Relaxed surfaces of LaLuWB6 (Pbam)

Miller indices refer to the conventional cell with roughly a = 9.3 Å, b = 11.7 Å, c = 3.7 Å. A slab's termination, or an adsorbate's site, needn't be the most stable one. Unless it was free, the lattice is the bulk crystal's, which may come from another functional.

A (010) slab (24 B, 4 La, 4 Lu and 4 W atoms), relaxed in r2SCAN with the first 14 atoms held:
36
Lattice="3.6604 0 0 0 9.3602 0 0 0 26.9775" pbc="T T F"
B 1.83 6.592 11.268
B 1.83 0.164 11.496
B 1.83 3.476 11.872
W 0 8.031 11.888
Lu 0 5.199 12.523
B 1.83 6.973 13.047
La 0 1.67 13.058
B 1.83 8.831 13.209
B 1.83 3.814 13.769
B 1.83 5.546 14.357
B 1.83 0.529 14.917
B 1.83 2.387 15.078
La 0 7.69 15.068
Lu 0 4.162 15.603
B 1.83 0.779 8.252
B 1.83 8.633 8.645
La 0 6.442 8.985
B 1.83 2.286 9.077
B 1.83 4.032 9.169
Lu 0 0.569 9.732
W 0 3.408 10.158
B 1.83 8.146 10.327
B 1.83 4.871 10.707
B 1.83 1.934 10.94
B 1.83 5.881 16.203
W 0 1.335 16.288
B 1.83 9.189 16.64
B 1.83 2.777 16.868
B 1.83 7.453 17.17
B 1.83 4.486 17.393
B 1.83 1.222 17.775
W 0 6.004 17.969
Lu 0 8.832 18.548
B 1.83 6.942 18.864
La 0 3.045 19.026
B 1.83 5.262 18.962

A (041) slab (120 B, 20 La, 20 Lu and 20 W atoms), relaxed in r2SCAN:
180
Lattice="9.3602 0 0 0 18.8657 0 0 0 26.4496" pbc="T T F"
La 7.724 8.111 8.012
La 6.316 17.544 8.012
B 8.117 0.906 8.13
B 7.016 5.215 8.143
B 5.923 10.339 8.13
B 7.024 14.648 8.143
W 8.017 3.16 8.299
B 8.701 5.35 8.25
W 6.023 12.593 8.299
B 5.339 14.782 8.25
B 4.812 0.955 8.55
Lu 5.142 3.637 8.507
Lu 4.174 8.457 8.527
B 9.228 10.387 8.55
Lu 8.899 13.07 8.507
Lu 0.506 17.89 8.527
B 3.906 5.944 8.571
B 0.774 15.377 8.571
B 1.958 1.088 8.745
B 6.495 1.452 8.737
B 2.722 10.521 8.745
B 7.545 10.885 8.737
La 1.691 4.031 8.792
B 5.584 6.191 8.799
La 2.989 13.464 8.792
B 8.456 15.624 8.799
B 0.248 1.568 8.919
B 4.432 11.001 8.919
B 0.44 6.562 9.137
B 4.24 15.994 9.137
W 1.306 8.731 9.248
W 3.374 18.164 9.248
B 3.458 1.736 9.284
B 2.486 6.734 9.277
B 1.222 11.169 9.284
B 2.194 16.167 9.277
B 6.888 2.624 10.178
B 7.152 12.056 10.178
W 8.013 0.516 10.281
B 8.895 2.746 10.31
B 5.919 7.533 10.258
W 6.027 9.949 10.281
B 5.145 12.179 10.31
B 8.121 16.966 10.258
B 9.131 7.709 10.589
B 4.909 17.141 10.589
B 3.784 3.047 10.706
La 7.648 5.324 10.682
B 0.896 12.479 10.706
La 6.392 14.757 10.682
B 2.81 7.869 10.768
B 1.87 17.302 10.768
Lu 5.207 0.856 10.95
Lu 8.833 10.289 10.95
Lu 4.174 5.633 10.988
B 7.438 8.117 11.008
Lu 0.506 15.066 10.988
B 6.602 17.55 11.008
B 5.522 3.412 11.161
B 4.539 8.248 11.187
B 8.518 12.845 11.161
B 0.141 17.681 11.187
W 1.326 6.126 11.263
W 3.354 15.559 11.263
La 1.659 1.211 11.362
La 3.021 10.644 11.362
B 0.547 3.807 11.544
B 1.214 8.475 11.52
B 4.133 13.239 11.544
B 3.466 17.908 11.52
B 2.362 3.908 11.658
B 2.318 13.341 11.658
B 7.055 9.21 12.412
B 6.985 18.643 12.412
B 5.222 9.298 12.528
B 8.818 18.731 12.528
B 5.88 4.628 12.692
W 6.002 7.062 12.671
B 8.16 14.061 12.692
W 8.038 16.495 12.671
La 7.702 2.465 12.894
B 9.225 4.856 12.89
La 6.338 11.898 12.894
B 4.815 14.289 12.89
B 3.801 0.206 13.008
B 2.728 5.01 13.034
B 0.879 9.639 13.008
B 1.952 14.443 13.034
Lu 8.825 7.442 13.159
Lu 5.215 16.875 13.159
Lu 4.145 2.792 13.291
Lu 0.535 12.225 13.291
B 5.559 0.595 13.441
B 7.409 5.224 13.416
B 8.481 10.028 13.441
B 6.632 14.657 13.416
B 4.545 5.378 13.56
La 3.022 7.769 13.556
B 0.135 14.811 13.56
La 1.658 17.201 13.556
W 1.322 3.172 13.778
B 1.2 5.606 13.758
W 3.358 12.605 13.778
B 3.48 15.039 13.758
B 0.542 0.936 13.921
B 4.138 10.369 13.921
B 2.375 1.024 14.038
B 2.305 10.457 14.038
B 7.042 6.326 14.792
B 6.998 15.759 14.792
B 5.894 1.759 14.93
B 5.227 6.428 14.905
B 8.146 11.192 14.93
B 8.814 15.86 14.905
La 6.339 9.023 15.088
La 7.701 18.455 15.088
W 6.006 4.108 15.186
W 8.034 13.541 15.186
B 9.219 1.986 15.263
B 0.842 6.822 15.289
B 4.821 11.419 15.263
B 3.838 16.255 15.289
B 2.758 2.117 15.442
B 1.922 11.55 15.442
Lu 8.854 4.601 15.462
Lu 0.527 9.378 15.5
Lu 5.186 14.034 15.462
Lu 4.153 18.811 15.5
B 7.49 2.365 15.681
B 8.464 7.188 15.744
B 6.55 11.798 15.681
B 5.576 16.62 15.744
La 2.968 4.91 15.768
La 1.712 14.343 15.768
B 4.451 2.525 15.861
B 0.229 11.958 15.861
B 4.215 7.488 16.14
B 0.465 16.921 16.14
W 1.347 0.285 16.169
B 1.239 2.701 16.192
W 3.333 9.718 16.169
B 3.441 12.134 16.192
B 2.208 7.611 16.272
B 2.472 17.043 16.272
W 5.987 1.503 17.201
B 7.166 3.5 17.173
B 8.138 8.498 17.165
W 8.054 10.936 17.201
B 6.874 12.933 17.173
B 5.902 17.931 17.165
B 5.12 3.673 17.312
B 8.92 13.105 17.312
B 4.928 8.666 17.531
B 9.112 18.099 17.531
B 0.904 4.043 17.651
La 6.371 6.203 17.657
B 1.815 8.782 17.713
B 6.638 9.146 17.704
B 3.776 13.476 17.651
La 7.669 15.636 17.657
B 2.865 18.215 17.713
B 7.402 18.579 17.704
Lu 8.854 1.777 17.923
B 8.586 4.29 17.878
Lu 0.462 6.597 17.943
B 0.132 9.28 17.9
Lu 5.187 11.21 17.923
B 5.454 13.723 17.878
Lu 4.218 16.03 17.943
B 4.548 18.712 17.9
B 4.021 4.884 18.199
W 3.337 7.074 18.151
B 0.659 14.317 18.199
W 1.343 16.507 18.151
B 2.336 5.019 18.306
B 3.437 9.328 18.319
B 2.344 14.452 18.306
B 1.243 18.76 18.319
La 3.044 2.123 18.438
La 1.636 11.556 18.438

A (231) slab (120 B, 20 La, 20 Lu and 20 W atoms), relaxed in r2SCAN:
180
Lattice="11.883 0 0 -5.1179 14.7091 0 0 0 26.45" pbc="T T F"
Lu 3.986 6.415 7.872
B 10.373 2.239 8.093
B 2.469 4.244 8.076
B 1.485 5.586 8.126
La 8.271 9.354 8.097
La 4.617 14.165 8.074
W 0.264 3.565 8.21
B 6.421 7.029 8.219
B 1.882 12.935 8.195
B 5.595 8.477 8.257
B -0.703 9.366 8.253
B 3.012 11.694 8.304
W 0.886 10.879 8.36
B 5.657 1.098 8.507
Lu 7.791 2.441 8.454
Lu -0.522 13.416 8.498
B 8.498 4.891 8.571
La -0.965 6.527 8.578
B -2.804 11.987 8.556
La 2.765 1.614 8.668
B -4.535 14.345 8.664
B -0.071 1.333 8.838
B 9.927 3.859 8.838
B -1.372 11.006 8.807
B 1.763 14.654 8.789
B 4.027 4.107 8.92
B 7.966 6.45 8.934
B 5.37 2.726 9.144
W 6.218 4.888 9.081
B 1.811 7.103 9.114
Lu 3.269 9.33 9.14
B 5.786 10.048 9.14
B 4.616 11.55 9.113
B 0.762 8.709 9.176
W 6.862 12.137 9.196
B -3.075 13.552 9.212
B 0.492 2.558 10.194
B -0.667 4.092 10.207
B 8.143 0.566 10.263
W 10.075 1.977 10.263
B 4.298 5.441 10.274
B 3.222 6.98 10.315
B -0.215 11.456 10.26
Lu 1.813 4.797 10.393
W -1.174 9.258 10.357
B 8.956 7.621 10.453
B 1.067 10.047 10.453
B 6.426 3.212 10.642
B 7.02 10.289 10.594
B 5.192 12.77 10.647
La 6.081 7.648 10.746
B -1.826 14.156 10.674
La 2.383 12.567 10.765
Lu 5.553 0.761 10.935
Lu -2.673 11.692 10.958
B 7.802 2.14 11.129
W 4.167 3.293 11.132
B 8.403 9.225 11.081
B 4.447 14.468 11.081
La 8.702 4.821 11.203
B -0.472 13.042 11.173
La -4.6 14.663 11.249
B 5.85 4.9 11.327
W 4.812 10.562 11.27
B 1.87 2.419 11.362
B -0.403 5.488 11.425
B -1.496 7.056 11.444
Lu 1.021 7.67 11.52
B 6.714 11.922 11.463
B 3.065 1.093 11.558
B 3.51 8.436 11.595
B 2.459 9.873 11.621
B 10.084 0.9 12.496
B 9.01 2.351 12.494
B -2.419 9.678 12.486
Lu -0.38 3.101 12.622
B 2.164 3.68 12.602
W 7.805 0.292 12.651
B 0.974 5.336 12.687
B -1.209 8.339 12.699
B 0.688 13.597 12.711
W 8.419 7.524 12.802
B 4.122 1.581 12.92
B 6.643 5.887 12.885
B 4.706 8.632 12.942
B 3.018 10.948 12.941
La 3.794 5.964 12.987
La 0.131 10.836 13
B -4.075 12.443 12.985
Lu 6.963 9.978 13.183
Lu -1.845 13.803 13.267
B 5.53 0.441 13.508
La 6.442 3.109 13.463
B 6.113 7.492 13.53
B -2.69 11.339 13.465
B 2.1 12.833 13.509
La 4.987 12.946 13.45
W 1.816 1.548 13.648
B 3.592 3.186 13.565
B 4.43 10.185 13.739
B 11.445 0.733 13.751
B 9.261 3.736 13.763
B 8.072 5.393 13.848
Lu -1.267 5.971 13.828
W 2.43 8.781 13.799
B 1.226 6.722 13.956
B 0.152 8.172 13.955
B -4.346 14.103 13.964
B 2.658 13.908 14.829
B 6.726 0.636 14.855
Lu 9.215 1.403 14.93
B 7.17 7.979 14.892
B -0.151 2.016 15.006
B -1.244 3.584 15.025
B -1.596 11.86 14.987
B 4.386 4.172 15.123
B 8.366 6.653 15.088
La 1.534 4.251 15.247
La -2.165 9.119 15.201
W 0.306 13.22 15.18
W 6.068 5.78 15.318
B 2.434 6.932 15.321
B 5.59 10.739 15.277
B 0.671 9.314 15.369
B -3.285 14.556 15.369
Lu 4.683 8.311 15.515
Lu -4.092 12.089 15.492
La 4.155 1.424 15.704
La 2.734 11.214 15.685
B 3.809 5.86 15.808
B 6.943 9.626 15.776
B -0.074 11.012 15.803
B -1.902 13.492 15.856
B 1.28 1.451 15.997
B 4.051 13.734 15.997
B 7.014 2.092 16.135
Lu 8.422 4.275 16.057
W 6.292 14.523 16.093
B 5.938 3.632 16.176
B -0.98 4.98 16.243
W 0.16 7.096 16.187
B 2.093 8.506 16.187
B 5.333 12.325 16.19
B -2.139 6.514 16.256
B 8.193 10.229 17.238
B 9.473 0.364 17.274
B 8.425 1.969 17.336
B 4.866 6.347 17.306
W -1.744 11.644 17.254
B 0.502 12.231 17.337
B -0.668 13.734 17.31
Lu 1.848 14.451 17.31
W 4.018 4.185 17.369
B 2.27 2.622 17.516
B 6.209 4.965 17.53
B 0.309 5.214 17.612
B -1.576 7.74 17.612
B 6.49 12.776 17.643
B 3.355 9.127 17.661
La 7.471 7.458 17.782
B -2.23 9.436 17.786
La -0.682 2.545 17.872
B 1.738 4.182 17.879
B 4.579 7.974 17.943
B -3.961 11.794 17.894
Lu 2.445 6.631 17.996
Lu 5.639 10.365 17.952
B 2.106 12.087 18.146
W 4.232 12.903 18.09
B 4.64 0.595 18.193
B 3.815 2.044 18.231
W -1.911 5.507 18.24
B 5.821 14.416 18.197
B 8.751 3.486 18.324
B 3.236 10.846 18.255
B 7.767 4.828 18.374
B -0.137 6.834 18.357
La 0.501 9.616 18.377
La -3.153 14.427 18.353
Lu 6.25 2.657 18.578

A (120) slab (72 B, 12 La, 12 Lu and 12 W atoms), relaxed in r2SCAN with the first 45 atoms held:
108
Lattice="3.6604 0 0 0 22.1809 0 0 0 30.9652" pbc="T T F"
B 1.83 21.702 12.632
B 1.83 3.82 12.672
La 0 13.851 12.84
B 1.83 11.691 12.873
La 0 17.748 12.935
B 1.83 19.908 12.903
B 1.83 5.598 13.104
B 1.83 9.898 13.144
La 0 7.789 13.654
B 1.83 15.788 13.892
B 1.83 0.681 14.065
B 1.83 2.518 14.091
W 0 10.947 14.276
Lu 0 21.013 14.376
Lu 0 4.321 14.466
B 1.83 12.495 14.524
B 1.83 19.176 14.685
B 1.83 6.099 14.975
B 1.83 9.563 14.961
B 1.83 14.285 14.967
B 1.83 17.27 15.026
W 0 1.563 15.36
W 0 15.756 15.436
B 1.83 0.048 15.771
B 1.83 3.034 15.83
B 1.83 7.755 15.835
B 1.83 11.219 15.822
B 1.83 20.323 16.111
B 1.83 4.824 16.272
Lu 0 12.998 16.331
Lu 0 18.486 16.42
W 0 6.371 16.52
B 1.83 14.8 16.705
B 1.83 16.637 16.731
B 1.83 1.53 16.904
La 0 9.529 17.142
B 1.83 7.421 17.652
B 1.83 11.72 17.692
B 1.83 5.627 17.924
B 1.83 19.591 17.893
La 0 21.751 17.861
La 0 3.467 17.956
B 1.83 13.498 18.125
B 1.83 17.798 18.164
La 0 15.689 18.675
La 0 5.948 7.803
B 1.83 3.758 8.043
B 1.83 2.094 8.308
La 0 22.106 8.587
W 0 3.053 9.117
B 1.83 7.911 9.087
Lu 0 13.012 9.165
B 1.83 14.927 9.159
B 1.83 16.621 9.2
Lu 0 18.565 9.383
B 1.83 4.639 9.553
B 1.83 11.245 9.874
B 1.83 1.64 10.008
B 1.83 6.381 9.968
B 1.83 9.442 9.998
B 1.83 20.417 9.993
W 0 15.793 10.177
W 0 7.914 10.286
B 1.83 14.245 10.779
B 1.83 17.287 10.832
B 1.83 22.071 10.787
B 1.83 3.33 10.855
B 1.83 12.42 11.096
B 1.83 19.093 11.235
Lu 0 5.114 11.29
Lu 0 10.545 11.422
W 0 20.651 11.447
B 1.83 6.902 11.708
B 1.83 8.717 11.734
B 1.83 15.777 11.908
La 0 1.628 12.124
B 1.83 1.55 18.916
B 1.83 8.599 19.065
B 1.83 10.417 19.09
W 0 18.833 19.316
Lu 0 6.771 19.381
Lu 0 12.213 19.512
B 1.83 20.403 19.484
B 1.83 4.893 19.72
B 1.83 13.991 19.949
B 1.83 0.058 19.958
B 1.83 3.047 20.044
B 1.83 17.426 20.029
W 0 9.406 20.513
W 0 1.566 20.589
B 1.83 7.877 20.806
B 1.83 10.94 20.832
B 1.83 15.711 20.804
B 1.83 19.113 20.818
B 1.83 6.058 20.945
B 1.83 12.682 21.25
Lu 0 20.96 21.25
B 1.83 2.326 21.653
Lu 0 4.324 21.678
B 1.83 9.409 21.715
W 0 14.284 21.693
B 1.83 0.555 21.78
La 0 17.544 22.301
B 1.83 19.75 22.446
B 1.83 15.207 22.479
B 1.83 21.284 22.71
B 1.83 13.565 22.759
La 0 11.375 22.992

A (130) slab (72 B, 12 La, 12 Lu and 12 W atoms), relaxed in r2SCAN:
108
Lattice="3.6604 0 0 0 30.4968 0 0 0 27.1512" pbc="T T F"
Lu 0 6.055 7.853
B 1.83 4.121 8.038
B 1.83 7.919 8.248
B 1.83 2.443 8.322
La 0 24.032 8.368
Lu 0 0.551 8.644
B 1.83 9.505 8.802
B 1.83 21.892 8.895
W 0 3.458 9.16
B 1.83 20.29 9.384
B 1.83 26.129 9.365
W 0 8.496 9.451
La 0 11.752 9.545
B 1.83 5.039 9.559
B 1.83 6.841 9.67
B 1.83 29.487 9.653
La 0 18.072 9.939
B 1.83 2.06 10.041
B 1.83 14.094 10.048
W 0 21.333 10.045
B 1.83 27.763 10.047
B 1.83 15.652 10.149
B 1.83 22.97 10.274
B 1.83 9.707 10.534
B 1.83 24.751 10.459
W 0 26.308 10.562
B 1.83 0.329 10.667
B 1.83 3.748 10.87
B 1.83 7.96 11.14
B 1.83 20.048 11.121
Lu 0 29.061 11.332
B 1.83 12.92 11.381
La 0 5.848 11.521
Lu 0 14.78 11.528
B 1.83 11.114 11.646
B 1.83 16.663 11.594
B 1.83 21.864 11.734
Lu 0 23.684 11.943
B 1.83 27.308 11.886
La 0 2.013 12.128
B 1.83 18.46 12.119
B 1.83 25.514 12.111
Lu 0 9.349 12.324
B 1.83 30.395 12.601
B 1.83 4.107 12.819
W 0 12.217 12.765
B 1.83 7.577 12.976
B 1.83 13.736 13.039
W 0 17.186 13.047
B 1.83 15.614 13.139
B 1.83 28.67 13.134
La 0 20.39 13.226
B 1.83 10.804 13.473
B 1.83 22.607 13.484
B 1.83 5.769 13.679
B 1.83 24.463 13.667
La 0 26.68 13.925
B 1.83 0.959 14.012
B 1.83 18.4 14.017
B 1.83 2.837 14.112
W 0 29.884 14.104
B 1.83 8.996 14.175
B 1.83 12.466 14.332
W 0 4.356 14.386
B 1.83 16.675 14.55
Lu 0 7.224 14.827
La 0 14.56 15.024
B 1.83 21.556 15.041
B 1.83 28.61 15.032
Lu 0 23.386 15.209
B 1.83 19.762 15.266
B 1.83 25.206 15.418
B 1.83 5.459 15.506
Lu 0 1.793 15.623
La 0 10.725 15.631
B 1.83 30.407 15.558
B 1.83 3.653 15.77
Lu 0 18.009 15.819
B 1.83 8.613 16.012
B 1.83 27.022 16.031
B 1.83 12.825 16.281
B 1.83 16.245 16.484
B 1.83 6.866 16.618
W 0 20.762 16.589
B 1.83 22.319 16.693
B 1.83 24.1 16.878
B 1.83 0.921 17.002
B 1.83 2.479 17.103
B 1.83 14.513 17.11
B 1.83 19.307 17.105
W 0 25.737 17.107
La 0 28.998 17.212
B 1.83 9.732 17.482
B 1.83 17.583 17.498
La 0 4.821 17.606
B 1.83 11.534 17.592
W 0 8.077 17.7
B 1.83 20.941 17.786
B 1.83 26.78 17.768
W 0 13.115 17.991
B 1.83 7.069 18.349
B 1.83 25.178 18.256
Lu 0 16.022 18.507
B 1.83 14.13 18.83
La 0 23.038 18.783
B 1.83 8.654 18.904
B 1.83 12.452 19.113
Lu 0 10.518 19.298

A (311) slab (120 B, 20 La, 20 Lu and 20 W atoms), relaxed in r2SCAN:
180
Lattice="12.4475 0 0 -3.2291 14.063 0 0 0 26.573" pbc="T T F"
Lu 0.937 9.272 7.91
B 1.673 1.649 8.092
La 2.574 4.321 8.117
B -0.691 11.328 8.067
B 0.823 6.779 8.232
B 0.858 11.878 8.191
W -0.76 13.648 8.232
La 8.197 6.533 8.251
B 2.45 7.128 8.33
B 7.741 9.427 8.4
B 5.004 12.969 8.431
B 11.166 0.284 8.51
Lu 11.752 2.861 8.456
B 10.627 5.27 8.539
B 6.234 8.718 8.497
Lu 8.807 1.487 8.627
W 6.062 11.014 8.561
La 9.136 11.752 8.605
B 4.805 2.776 8.735
B 7.62 3.895 8.714
La 2.391 13.971 8.7
B 0.419 0.493 8.83
B 3.366 1.647 8.899
B -0.157 5.404 8.918
B -1.301 9.843 8.903
W -1.207 7.521 8.991
B 6.729 13.2 8.986
B 9.415 4.032 9.056
B 9.401 8.964 9.097
B 6.497 2.691 9.24
B 3.882 6.506 9.237
B 2.18 11.154 9.209
W 5.555 4.862 9.305
B 5.645 7.219 9.301
Lu 3.895 9.137 9.263
B 3.989 11.716 9.323
B -1.823 13.689 10.201
B 3.179 0.293 10.25
W 1.487 2.012 10.264
B 0.57 4.232 10.268
B -0.153 9.202 10.273
B 10.048 2.871 10.443
B 1.624 9.815 10.374
Lu -0.086 11.768 10.422
B 6.862 11.882 10.472
B 7.11 1.477 10.627
B 9.588 7.74 10.621
B 5.151 11.041 10.619
W 5.03 13.393 10.584
B 3.736 5.215 10.72
B 6.619 6.368 10.779
La 1.47 6.881 10.792
Lu 10.687 5.389 10.962
La 7.188 9.092 10.96
B -0.581 3.068 11.062
Lu 7.768 4.041 11.119
B 2.199 4.153 11.123
W -2.206 9.946 11.088
La 11.276 0.304 11.165
B 8.797 1.632 11.244
La 4.509 2.499 11.309
B -1.094 7.893 11.254
B -2.404 12.381 11.342
B 8.39 6.551 11.398
W 4.562 7.279 11.403
B 8.431 11.566 11.517
B 1.169 13.701 11.511
B 6.184 0.248 11.595
B 5.465 5.133 11.568
Lu 2.858 11.727 11.646
B 2.921 9.119 11.693
B 4.584 9.749 11.768
B 0.328 2.261 12.462
B 2.02 2.889 12.514
Lu 2.056 0.282 12.633
B -1.303 11.749 12.599
B 8.93 0.462 12.683
W 0.385 4.624 12.661
B -0.542 6.875 12.721
B 0.587 12.416 12.748
B 8.959 5.518 12.829
B 8.604 10.393 12.911
B 4.081 13.684 12.864
W 7.154 1.999 12.998
B 6.018 4.144 13.035
B 2.794 7.897 13.013
La 0.435 9.52 13.029
B 5.479 8.938 13.097
Lu 9.623 8.018 13.211
La 6.107 11.722 13.211
La 10.177 2.937 13.362
Lu 6.661 6.641 13.362
La 3.402 5.138 13.544
B 10.805 5.72 13.476
B -2.182 10.515 13.538
B 1.042 6.762 13.56
W 9.13 12.659 13.575
B 12.203 0.974 13.709
B 7.68 4.265 13.662
B 7.325 9.141 13.745
B 3.249 2.242 13.825
B 10.583 0.134 13.89
Lu 5.009 0.313 13.94
B 4.379 7.783 13.852
W 3.452 10.034 13.912
B 5.14 2.909 13.974
B 1.816 11.769 14.059
B 3.508 12.397 14.111
B -0.748 4.91 14.805
Lu 0.979 2.931 14.927
B 0.916 5.539 14.881
B 0.881 0.347 14.978
B -1.629 9.525 15.005
B 2.668 0.957 15.062
B 7.853 3.092 15.056
B 6.24 2.277 15.231
W -0.725 7.38 15.17
B 7.894 8.107 15.175
B 4.931 6.765 15.319
La -0.673 12.159 15.264
B 7.487 13.026 15.329
La 8.237 0.291 15.408
W 6.042 4.712 15.485
B 1.637 10.505 15.45
Lu 8.516 10.617 15.454
B 4.418 11.59 15.511
La 9.096 5.566 15.613
Lu 5.597 9.269 15.611
La 2.367 7.777 15.781
B 9.665 8.29 15.795
B 0.1 9.443 15.853
B 9.174 13.181 15.946
W 11.254 1.265 15.989
B 11.133 3.617 15.954
B 6.695 6.918 15.952
B 9.422 2.776 16.101
B 6.236 11.787 16.13
Lu 3.923 2.89 16.151
B 2.212 4.843 16.199
B 3.887 0.302 16.323
B 3.989 5.457 16.3
B 3.267 10.426 16.305
W 2.35 12.646 16.309
B 5.659 0.969 16.372
B -0.152 2.942 17.251
Lu -0.059 5.522 17.31
B 10.639 7.44 17.272
B -0.046 8.153 17.336
W -1.719 9.796 17.268
B -2.661 11.967 17.333
B 1.657 3.505 17.364
B 6.883 5.694 17.476
B 6.869 10.627 17.517
B 9.555 1.459 17.587
W 5.044 7.137 17.582
B 6.646 0.102 17.743
B 5.137 4.815 17.67
B 3.994 9.254 17.655
B 0.471 13.011 17.674
B -0.968 11.882 17.838
La 1.446 0.687 17.873
B 8.664 10.763 17.86
Lu 7.476 13.171 17.946
La 7.148 2.906 17.968
W 10.222 3.645 18.012
B 5.657 9.388 18.034
B 8.347 0.311 18.063
B 11.28 1.689 18.142
B 10.05 5.94 18.076
Lu 4.532 11.797 18.117
B 8.543 5.231 18.173
B 1.386 7.53 18.243
W 4.596 1.01 18.341
B 3.014 7.879 18.341
La 8.087 8.126 18.322
B 2.979 2.781 18.382
B 4.527 3.33 18.506
La 1.262 10.337 18.456
B 2.164 13.009 18.481
Lu 2.899 5.387 18.663

A (010) slab (48 B, 8 La, 8 Lu and 8 W atoms), relaxed in r2SCAN:
72
Lattice="7.3207 0 0 0 9.3602 0 0 0 28.1255" pbc="T T F"
B 1.83 0.805 8.236
B 1.83 8.659 8.574
B 1.83 2.295 9.06
B 1.83 4.076 9.089
La 0 6.363 9.052
La 3.66 6.363 9.052
B 5.491 4.102 9.241
B 5.491 2.473 9.312
Lu 3.783 0.533 9.62
Lu 7.198 0.533 9.62
W 0.052 3.378 10.163
W 3.608 3.378 10.163
B 1.83 8.167 10.253
B 5.491 8.13 10.431
B 1.83 4.872 10.668
B 5.491 4.892 10.761
B 1.83 1.909 10.911
B 5.491 1.943 11.013
B 1.83 6.564 11.189
B 5.491 6.611 11.304
B 1.83 0.223 11.498
B 5.491 0.139 11.558
W 0.121 8.036 11.848
W 3.54 8.036 11.848
B 1.83 3.472 11.88
B 5.491 3.499 11.945
Lu 0.01 5.205 12.509
Lu 3.65 5.205 12.509
B 1.83 6.951 13.049
La 0.002 1.682 13.059
La 3.658 1.682 13.059
B 5.491 6.989 13.055
B 5.491 8.809 13.218
B 1.83 8.872 13.244
B 1.83 3.785 13.753
B 5.491 3.825 13.78
B 1.83 5.535 14.346
B 5.491 5.575 14.372
B 5.491 0.488 14.882
B 1.83 0.551 14.908
B 1.83 2.371 15.071
B 5.491 2.409 15.076
La 3.662 7.678 15.067
La 7.319 7.678 15.067
Lu 3.67 4.155 15.617
Lu 7.311 4.155 15.617
B 1.83 5.861 16.18
B 5.491 5.888 16.245
W 3.781 1.324 16.278
W 7.2 1.324 16.278
B 5.491 9.137 16.628
B 1.83 9.221 16.567
B 1.83 2.749 16.822
B 5.491 2.796 16.936
B 1.83 7.417 17.113
B 5.491 7.451 17.214
B 1.83 4.468 17.364
B 5.491 4.488 17.457
B 1.83 1.23 17.695
B 5.491 1.193 17.873
W 3.713 5.982 17.963
W 7.268 5.982 17.963
Lu 0.123 8.827 18.506
Lu 3.538 8.827 18.506
B 1.83 6.888 18.813
B 1.83 5.258 18.885
B 5.491 5.285 19.036
La 0 2.997 19.074
La 3.66 2.997 19.074
B 5.491 7.065 19.065
B 5.491 0.701 19.551
B 5.491 8.555 19.889
